Relaxed surfaces of Sr3Bi2O (Cmcm)

Miller indices refer to the conventional cell with roughly a = 3.9 Å, b = 26.0 Å, c = 7.4 Å. A slab's termination, or an adsorbate's site, needn't be the most stable one. Unless it was free, the lattice is the bulk crystal's, which may come from another functional.

A (021) slab (12 Bi, 6 O and 18 Sr atoms), relaxed in r2SCAN+rVV10:
36
Lattice="3.886 0 0 -1.943 14.7877 0 0 0 33.0946" pbc="T T F"
Bi 1.943 2.608 7.766
Sr 0 5.386 8.19
Bi 1.943 8.384 8.65
Sr 0 11.119 9.141
Sr 0 0.098 9.268
O 0 13.413 9.664
O 0 5.095 10.465
Sr 1.943 3.841 11.185
Sr 0 7.201 11.391
Bi 1.943 10.274 11.894
Sr 0 13.22 12.084
Bi 0 1.237 12.628
Bi 1.943 6.173 14.092
Sr 0 8.977 14.617
Bi 1.943 11.926 14.823
Sr 1.943 0.206 15.369
Sr 0 3.623 15.473
O 1.943 2.371 16.183
O 0 8.767 16.912
Sr 1.943 7.515 17.621
Sr 0 10.932 17.726
Bi 1.943 14 18.272
Sr 1.943 2.161 18.477
Bi 0 4.965 19.003
Bi 1.943 9.901 20.467
Sr 0 12.705 21.01
Bi 0 0.864 21.201
Sr 1.943 3.937 21.704
Sr 0 7.297 21.91
O 1.943 6.043 22.63
O 0 12.513 23.431
Sr 1.943 11.04 23.827
Sr 1.943 0.018 23.953
Bi 0 2.754 24.444
Sr 1.943 5.752 24.905
Bi 0 8.53 25.329

A (152) slab (20 Bi, 10 O and 30 Sr atoms), relaxed in r2SCAN+rVV10 with the first 20 atoms held:
60
Lattice="10.6947 0 0 -3.6345 14.4652 0 0 0 27.1953" pbc="T T F"
O 8.623 1.534 11.834
Bi 2.164 10.9 12.191
Bi -0.66 5.497 12.39
Bi 4.687 5.587 12.437
Sr 3.576 14.11 12.356
Sr 7.511 11.439 12.471
Bi 1.863 0.185 12.636
O 6.099 9.55 12.993
Sr 2.015 7.692 13.533
Sr 7.36 7.693 13.531
Sr 4.538 2.159 13.665
Sr 9.883 2.16 13.662
O 5.799 0.303 14.202
Bi -0.66 9.668 14.559
Sr 0.752 12.879 14.724
Bi 7.211 4.266 14.759
Bi 1.863 4.355 14.805
Sr 4.687 10.208 14.84
Bi 6.099 13.418 15.005
O 3.275 8.318 15.362
Bi -0.47 7.815 7.94
Sr 2.547 13.813 7.988
Bi 7.076 2.554 8.103
O 1.062 12.174 8.421
Sr 2.024 10.157 8.596
Sr -0.763 4.567 8.674
Sr 7.819 10.233 8.742
Sr 4.958 5.008 8.97
O 0.328 2.833 9.579
Bi 4.884 11.917 9.718
Bi 2.016 6.76 9.842
Sr 9.888 0.896 9.959
Bi 7.6 6.964 9.966
Bi 4.844 1.566 10.162
Sr -0.18 12.705 10.317
O -1.746 10.887 10.576
Sr 1.927 3.411 11.053
Sr -0.534 8.924 11.199
Sr 4.831 8.854 11.172
Sr 7.427 3.489 11.391
Sr 4.471 6.364 15.804
Sr 1.737 0.928 15.996
Sr 7.067 0.999 16.023
Sr -0.724 6.441 16.142
O -0.685 13.431 16.619
Sr -2.251 11.613 16.879
Bi 7.054 8.287 17.033
Bi 4.298 2.889 17.229
Sr 2.009 8.957 17.236
Bi 9.882 3.093 17.353
Bi 3.379 12.401 17.477
O 0.875 7.019 17.617
Sr 6.94 4.844 18.226
Sr 1.966 5.285 18.521
Sr 0.445 14.085 18.453
Sr 6.24 14.16 18.599
O 7.202 12.144 18.774
Bi 4.822 7.298 19.092
Sr 5.716 10.505 19.207
Bi 1.673 2.037 19.255

A (131) slab (16 Bi, 8 O and 24 Sr atoms), relaxed in r2SCAN+rVV10 with the first 24 atoms held:
48
Lattice="8.311 0 0 2.7255 13.8295 0 0 0 26.8348" pbc="T T F"
Bi 4.349 9.194 10.888
Sr 6.883 11.58 10.921
Bi 6.688 0.273 11.008
Sr 0.91 2.889 11.134
O 8.505 9.961 11.196
Sr 3.441 5.84 11.392
Sr 7.596 7.99 12.255
O 2.532 3.868 12.451
Sr 10.126 10.94 12.513
Bi 4.349 13.556 12.639
Sr 4.154 2.25 12.726
Bi 6.688 4.636 12.759
Bi 2.532 7.914 14.076
Sr 5.066 10.3 14.109
Bi 7.596 12.823 14.195
Sr 7.404 1.609 14.321
O 6.688 8.682 14.384
Sr 1.623 4.56 14.58
Sr 5.779 6.71 15.443
O 0.715 2.588 15.639
Sr 8.309 9.661 15.701
Bi 2.532 12.277 15.827
Sr 2.337 0.97 15.914
Bi 4.87 3.356 15.947
Sr 8.44 12.826 7.638
Bi 6.094 10.208 7.931
Sr 2.482 4.199 7.975
Bi 8.425 1.407 8.171
O 9.94 11.324 8.215
Sr 5.578 7.071 8.519
O 4.306 5.151 9.043
Sr 3.596 12.122 8.956
Sr 9.326 9.29 9.07
Bi 3.281 1.098 9.218
Sr 5.958 3.494 9.474
Bi 8.52 5.907 9.607
Bi 9.011 6.643 17.228
Sr 3.261 9.055 17.36
Bi 5.938 11.451 17.617
Sr 8.205 3.26 17.765
O 4.913 7.399 17.792
Sr 5.624 0.428 17.879
Sr 3.642 5.478 18.316
O 7.59 1.225 18.62
Bi 9.106 11.142 18.663
Bi 3.125 2.342 18.904
Sr 6.738 8.35 18.859
Sr 3.505 13.553 19.197

A (171) slab (20 Bi, 10 O and 30 Sr atoms), relaxed in r2SCAN+rVV10 with the first 24 atoms held:
60
Lattice="8.311 0 0 -1.9514 17.5856 0 0 0 27.8428" pbc="T T F"
Sr 4.928 13.512 11.818
Sr 4.215 17.341 11.876
Bi 5.645 9.944 12.007
O 3.306 15.12 12.148
Sr 6.358 6.451 12.264
Bi 7.075 3.064 12.622
Bi -0.849 15.723 12.714
Sr -0.133 12.337 13.072
O 2.919 3.668 13.188
Bi 0.581 8.844 13.329
Sr 2.011 1.446 13.46
Sr 1.297 5.276 13.518
Sr 3.111 11.163 14.325
Sr 2.398 14.993 14.383
Bi 3.828 7.596 14.514
O 1.489 12.771 14.655
Sr 4.541 4.103 14.77
Bi 5.258 0.716 15.129
Bi 5.645 13.375 15.221
Sr 6.361 9.988 15.579
O 1.102 1.32 15.694
Bi 7.075 6.495 15.836
Sr 7.791 2.927 16.025
Sr -1.758 16.683 15.967
Bi 4.671 2.621 7.87
Sr 3.65 17.088 7.981
Bi 4.531 13.723 8.329
O 5.93 8.391 8.483
Sr 4.773 10.371 8.494
Sr 5.713 6.061 8.566
Bi -0.946 12.486 9.309
Sr 7.939 2.216 9.425
Sr -1.432 15.99 9.392
Sr -0.444 8.977 9.593
O 5.236 17.576 9.584
Bi 3.09 0.605 9.911
Bi 0.545 5.492 10.107
Sr 1.787 14.576 10.502
O 4.698 6.019 10.679
Sr 3.762 3.831 10.937
Bi 2.244 11 10.877
Sr 3.119 7.657 11.069
Sr 1.289 8.782 16.774
Sr 0.646 12.609 16.906
Bi 2.164 5.439 16.966
O -0.29 10.42 17.164
Sr 2.621 1.863 17.341
Bi 3.863 10.947 17.736
Bi 1.318 15.835 17.931
Sr 4.853 7.463 18.25
O 5.532 16.449 18.259
Sr 4.78 14.224 18.417
Sr 5.84 0.449 18.451
Bi 5.354 3.953 18.534
Sr -0.365 6.068 19.349
Sr 7.006 10.378 19.276
O 6.789 8.049 19.36
Bi -0.123 2.716 19.513
Sr -1.193 16.937 19.862
Bi -0.263 13.818 19.973

A (133) slab (24 Bi, 12 O and 36 Sr atoms), relaxed in r2SCAN+rVV10 with the first 30 atoms held:
72
Lattice="13.7798 0 0 4.9316 13.2047 0 0 0 28.2745" pbc="T T F"
Sr 10.177 2.844 11.686
O 16.088 9.611 11.727
Sr 7.555 5.72 11.851
Sr 14.445 7.972 12.396
O 5.911 4.082 12.52
Bi 4.267 0.171 12.639
Sr 11.822 10.848 12.561
Sr 1.645 2.599 12.696
Bi 12.801 4.886 12.715
Bi 5.911 8.319 13.546
Sr 17.067 10.605 13.565
Bi 14.445 13.034 13.622
Sr 6.889 2.356 13.699
O 12.801 9.123 13.741
Sr 4.267 5.233 13.865
Sr 11.157 7.484 14.41
O 2.623 3.594 14.534
Sr 8.535 10.361 14.575
Sr 12.137 2.112 14.709
Bi 9.513 4.398 14.728
Bi 5.911 12.888 14.653
Bi 16.403 7.832 15.56
Sr 13.779 10.118 15.579
Bi 11.157 12.546 15.636
Sr 3.601 1.869 15.713
O 9.513 8.635 15.754
Sr 14.759 4.745 15.878
Sr 7.869 6.997 16.423
O 13.115 3.107 16.547
Sr 5.247 9.873 16.589
O 7.796 10.791 7.917
Sr 5.674 11.622 8.091
Sr 7.361 8.643 8.638
Sr 8.218 3.446 8.741
Bi 5.785 5.722 8.709
Bi 11.181 1.041 8.803
Sr 9.636 11.662 8.921
Sr 13.791 3.116 9.314
Bi 12.045 9.251 9.593
O 5.518 9.869 9.652
Bi 2.148 0.744 9.932
Sr 10.973 6.165 10.195
O 9.263 4.578 10.446
Sr 4.017 8.253 10.545
Sr 14.998 11.404 10.545
Sr 4.736 3.286 10.634
Bi 6.988 0.634 10.673
Bi 15.693 5.358 10.806
Bi 12.972 0.332 11.392
Bi 9.381 8.837 11.425
Sr 6.559 10.94 11.488
Sr 8.865 1.777 16.787
Bi 6.043 3.881 16.849
Bi 16.232 12.385 16.882
Bi 13.51 7.359 17.469
Sr 10.687 9.431 17.64
Bi 8.436 12.083 17.601
Sr 14.206 1.313 17.729
Sr 11.407 4.464 17.729
O 6.161 8.14 17.828
Sr 4.451 6.552 18.079
Bi 13.276 11.973 18.342
O 9.905 2.848 18.622
Bi 3.379 3.466 18.682
Sr 15.412 9.601 18.96
Sr 5.787 1.055 19.353
Sr 7.206 9.271 19.534
Bi 18.022 11.676 19.471
Sr 8.062 4.074 19.637
Bi 9.638 6.995 19.566
Sr 9.75 1.095 20.183
O 7.628 1.926 20.358

A (010) slab (4 Bi, 2 O and 6 Sr atoms), relaxed in r2SCAN+rVV10:
12
Lattice="3.886 0 0 0 7.3465 0 0 0 25.9174" pbc="T T F"
Sr 0 5.51 7.883
Bi 0 1.837 8.237
O 1.943 5.51 9.156
Sr 1.943 0.031 10.612
Sr 1.943 3.643 10.612
Bi 0 5.51 12.891
Bi 0 1.837 13.026
Sr 1.943 3.704 15.305
Sr 1.943 7.316 15.305
O 1.943 1.837 16.761
Bi 0 5.51 17.68
Sr 0 1.837 18.034

A (190) slab (20 Bi, 10 O and 30 Sr atoms), relaxed in r2SCAN+rVV10 with the first 26 atoms held:
60
Lattice="7.3465 0 0 0 21.6912 0 0 0 28.4774" pbc="T T F"
Bi 5.51 12.502 11.899
Bi 1.837 12.561 11.98
Sr 5.51 3.154 12.298
O 5.51 5.57 12.306
Sr 0.002 15.532 12.744
Sr 3.671 15.532 12.744
Bi 1.837 3.514 12.789
Sr 3.675 6.398 13.434
Sr 7.345 6.398 13.434
Bi 5.51 18.416 13.389
O 1.837 16.36 13.872
Sr 1.837 18.776 13.88
Bi 5.51 9.369 14.198
Bi 1.837 9.429 14.279
Sr 5.51 0.022 14.598
O 5.51 2.437 14.605
Sr 0.002 12.399 15.043
Sr 3.671 12.399 15.043
Bi 1.837 0.381 15.088
Sr 3.675 3.265 15.733
Sr 7.345 3.265 15.733
Bi 5.51 15.283 15.689
O 1.837 13.227 16.171
Sr 1.837 15.643 16.179
Bi 5.51 6.236 16.497
Bi 1.837 6.296 16.579
Sr 5.51 9.632 7.806
O 5.51 11.851 8.036
Bi 1.837 9.553 8.242
Sr 3.712 12.888 8.898
Sr 7.308 12.888 8.898
Bi 5.51 15.736 9.609
Bi 1.837 15.774 9.621
O 5.51 8.746 10.014
Sr 5.51 6.453 10.098
Bi 1.837 6.851 10.16
Sr 0.004 18.615 10.435
Sr 3.669 18.615 10.435
Sr 0.002 9.646 11.179
Sr 3.671 9.646 11.179
Bi 5.51 21.335 11.18
O 1.837 19.531 11.514
Sr 1.837 0.201 11.691
Sr 5.51 18.596 16.786
O 5.51 20.958 16.964
Sr 3.676 9.151 17.298
Sr 7.344 9.151 17.298
Bi 1.837 19.153 17.297
Sr 3.678 0.182 18.042
Sr 7.342 0.182 18.042
Bi 5.51 11.946 18.318
Sr 1.837 12.344 18.38
O 1.837 10.052 18.463
Bi 5.51 3.023 18.857
Bi 1.837 3.062 18.869
Sr 0.039 5.91 19.579
Sr 3.635 5.91 19.579
Bi 5.51 9.245 20.236
O 1.837 6.946 20.442
Sr 1.837 9.166 20.671

A (111) slab (16 Bi, 8 O and 24 Sr atoms), relaxed in r2SCAN+rVV10 with the first 18 atoms held:
48
Lattice="8.311 0 0 0.9085 12.9482 0 0 0 29.6603" pbc="T T F"
Bi 2.532 12.884 12.283
Sr 8.309 10.318 12.805
Sr 1.623 5.098 12.974
Sr 5.779 7.394 13.281
Sr 7.404 2.175 13.45
Bi 5.779 12.556 13.972
O 0.715 3.448 14.486
Sr 3.249 10.09 14.509
Bi 4.87 4.268 14.596
Bi 0.715 7.769 15.064
Sr 2.337 1.947 15.151
O 4.87 8.589 15.174
Bi 9.026 12.429 15.688
Sr 6.492 9.862 16.21
Sr 8.117 4.643 16.379
Sr 3.962 6.939 16.686
Sr 5.587 1.719 16.855
Bi 3.962 12.101 17.377
Sr 6.371 10.901 7.778
O 8.085 9.706 8.467
Bi 4.143 8.491 8.604
Sr 1.678 10.753 9.097
Bi 3.368 0.356 9.269
Sr 3.806 5.487 9.837
Sr 7.53 7.916 9.872
Sr 0.837 2.622 10.017
Bi 6.585 0.114 10.361
O 2.519 3.919 11
Bi 6.782 4.734 11.209
Sr 5.066 10.567 11.205
Bi 2.559 8.217 11.507
Sr 4.224 2.42 11.716
O 6.698 9.034 11.814
O 7.198 3.003 17.846
Sr 1.362 9.617 17.944
Bi 3.026 3.82 18.153
Sr 0.519 1.47 18.456
Bi 7.114 7.303 18.451
O 3.066 8.118 18.661
Bi 7.312 11.923 19.299
Sr 4.748 9.414 19.643
Sr 6.367 4.121 19.788
Sr 1.779 6.549 19.823
Bi 2.217 11.681 20.391
Sr 3.908 1.283 20.563
Bi 1.442 3.546 21.056
O 5.811 2.33 21.193
Sr 7.526 1.136 21.882

A (152) slab (20 Bi, 10 O and 30 Sr atoms), relaxed in r2SCAN+rVV10 with the first 20 atoms held:
60
Lattice="10.6947 0 0 -3.6345 14.4652 0 0 0 27.3712" pbc="T T F"
Bi 3.275 12.187 11.54
O 0.451 7.087 11.897
Sr 1.712 5.23 12.434
Sr 7.061 5.229 12.437
Sr 0.6 14.163 12.566
Sr 5.95 14.161 12.568
O 7.211 12.305 13.106
Bi 4.387 7.205 13.463
Sr 5.799 10.415 13.628
Bi 1.562 1.803 13.662
Bi 6.91 1.892 13.709
Sr -0.961 7.744 13.743
Bi 0.451 10.955 13.908
O 8.322 5.855 14.265
Sr 4.237 3.997 14.805
Sr 9.582 3.999 14.803
Sr -2.224 12.931 14.934
Sr 3.126 12.93 14.937
O 4.387 11.073 15.474
Bi 1.562 5.973 15.831
Sr 1.925 7.641 7.849
Sr 4.758 2.555 7.884
O 5.207 0.464 8.512
Bi -0.745 9.48 8.867
Bi 2.136 4.363 8.996
Bi 7.508 4.154 9.053
Sr 0.752 12.843 9.056
O 3.457 8.31 9.347
Sr 5.026 10.068 9.387
Bi 5.853 13.188 9.385
Sr 7.042 0.907 9.905
Sr 4.755 6.414 10.043
Sr -0.835 6.323 10.058
Sr 1.536 1.031 10.17
O -0.758 13.624 10.682
Bi 7.435 8.462 11.06
Sr -2.094 11.689 11.274
Bi 9.427 3.049 11.379
Bi 4.236 3.057 11.364
Sr 1.853 8.922 11.383
Bi 4.236 0.638 16.007
Bi 9.74 0.646 15.992
Sr 2.985 9.238 15.988
Sr 6.932 6.471 16.097
Bi 8.097 9.698 16.312
O 5.596 4.536 16.69
Sr 6.936 2.664 17.201
Sr 0.083 11.746 17.328
Sr 5.672 11.837 17.313
Sr 1.43 2.788 17.467
Bi -1.015 4.972 17.987
Sr -0.188 8.092 17.984
O 1.381 9.85 18.024
Sr 4.086 5.316 18.315
Bi -2.671 14.006 18.318
Bi 2.702 13.797 18.375
Bi 5.583 8.68 18.504
O 3.265 3.23 18.859
Sr 3.715 1.14 19.487
Sr 2.913 10.519 19.522

A (170) slab (16 Bi, 8 O and 24 Sr atoms), relaxed in r2SCAN+rVV10 with the first 20 atoms held:
48
Lattice="7.3465 0 0 0 18.7002 0 0 0 26.2956" pbc="T T F"
Bi 1.837 2.461 11.099
Sr 3.675 5.403 11.385
Sr 7.345 5.403 11.385
Bi 5.51 8.445 11.778
Bi 1.837 8.514 11.851
Sr 0.002 11.556 12.244
Sr 3.671 11.556 12.244
Bi 5.51 14.497 12.53
O 5.51 1.616 13.034
Sr 1.837 14.915 12.972
O 1.837 12.516 13.262
Sr 5.51 17.918 13.323
Bi 1.837 18.335 13.766
Sr 3.675 2.576 14.052
Sr 7.345 2.576 14.052
Bi 5.51 5.618 14.445
Bi 1.837 5.688 14.518
Sr 0.002 8.73 14.911
Sr 3.671 8.73 14.911
Bi 5.51 11.671 15.197
O 5.51 7.224 8.025
Sr 5.51 4.985 8.056
Bi 1.837 5.264 8.474
Sr 3.683 8.322 8.675
Sr 7.337 8.322 8.675
Bi 5.51 11.22 9.209
Bi 1.837 11.366 9.154
Sr 3.688 14.39 9.609
Sr 7.332 14.39 9.609
Bi 5.51 17.234 9.818
O 5.51 4.366 10.35
Sr 1.837 17.772 10.391
O 1.837 15.389 10.533
Sr 5.51 1.995 10.705
Sr 1.837 12.137 15.591
O 5.51 17.443 15.762
O 1.837 9.766 15.946
Sr 5.51 15.061 15.905
Bi 1.837 15.598 16.477
Sr 0.015 18.442 16.687
Sr 3.659 18.442 16.687
Bi 5.51 2.767 17.141
Bi 1.837 2.912 17.087
Sr 0.01 5.811 17.621
Sr 3.664 5.811 17.621
Bi 5.51 8.868 17.822
Sr 1.837 9.147 18.24
O 1.837 6.908 18.27
